Relaxed structures: In0.125Ga0.875As/AlAs0.6875P0.3125 on GaAs(001)

Each layer is strained to the substrate's lattice, and an alloy is one quasirandom cell.

A superlattice of the two layers (Al24As42Ga20In4P6), relaxed in r2SCAN:
96
Lattice="7.9917 0 0 0 7.9917 0 0 0 33.9184" pbc="T T T"
Ga 0.012 4.018 0.704
Ga 3.986 4.01 0.723
In 0.028 7.976 0.727
Ga 3.971 7.977 0.748
As 6 4.088 2.095
As 1.995 3.997 2.173
As 5.907 7.897 2.185
As 2.085 0.005 2.283
Ga 2.013 2.024 3.649
In 5.986 2.019 3.637
Ga 2.011 5.973 3.642
Ga 5.981 5.972 3.638
As 0.091 2 5.137
As -0.001 5.99 5.053
As 3.997 5.975 5.073
As 3.911 2.008 5.155
Ga 0.016 4.012 6.51
Ga 3.984 4.01 6.509
Ga 0.016 7.974 6.507
Ga 3.982 7.972 6.509
As 2.013 4.01 7.917
As 5.982 3.996 7.896
As 1.999 7.979 7.938
As 5.994 7.99 7.917
Ga 2.014 2.013 9.325
Ga 5.978 2.013 9.326
Ga 2.012 5.981 9.326
Ga 5.975 5.979 9.324
As 0.002 2.088 10.699
As 0.01 5.907 10.679
As 3.994 1.997 10.779
As 3.979 5.993 10.759
Ga 0.024 4.012 12.187
Ga 3.977 4.009 12.189
In 0.02 7.981 12.197
Ga 3.976 7.978 12.191
As 5.996 4.083 13.555
As 5.896 7.902 13.648
As 2.093 0.003 13.731
As 2.002 3.994 13.658
Ga 2.021 2.007 15.118
In 5.977 2.022 15.106
Ga 2.017 5.985 15.108
Ga 5.972 5.97 15.091
As 4.002 5.978 16.547
As 7.984 6.001 16.502
As 0.091 1.988 16.598
As 3.909 2.004 16.644
Al 0.017 4.015 17.936
Al 3.98 4.013 17.986
Al 4.018 7.968 17.991
Al 7.97 7.97 17.975
As 6.008 3.996 19.341
P 5.999 7.988 19.329
As 1.984 4.018 19.382
As 1.993 7.968 19.383
Al 5.999 1.952 20.706
Al 6.003 6.037 20.707
Al 1.993 2.002 20.766
Al 1.989 5.988 20.803
As 4.015 2.001 22.147
As 4.024 5.99 22.145
As 7.972 2 22.156
As 7.963 5.992 22.172
Al 4.003 7.985 23.541
Al 7.985 0.004 23.559
Al 4.049 4.003 23.571
Al 7.938 3.993 23.589
As 2.005 4.005 24.946
As 2.005 7.983 24.946
P 5.985 4.004 24.955
As 5.988 7.986 24.953
Al 2.039 1.993 26.339
Al 5.955 2.038 26.294
Al 5.993 5.956 26.331
Al 1.997 6 26.375
P 4.014 1.99 27.662
As 7.974 1.997 27.678
P 4.012 6.003 27.664
P 7.974 5.996 27.68
Al 4.003 3.996 28.947
Al 4.049 0.001 29.005
Al 7.984 4.037 29.026
Al 7.936 7.953 29.05
As 2.01 0.004 30.384
As 2.031 3.994 30.369
As 5.959 4.002 30.395
P 5.978 7.987 30.418
Al 2.019 2.01 31.794
Al 5.972 1.969 31.771
Al 2.027 5.985 31.767
Al 5.959 6.024 31.777
As 7.987 2.083 33.142
As 0.01 5.913 33.102
As 3.999 1.986 33.241
As 3.978 6.005 33.22
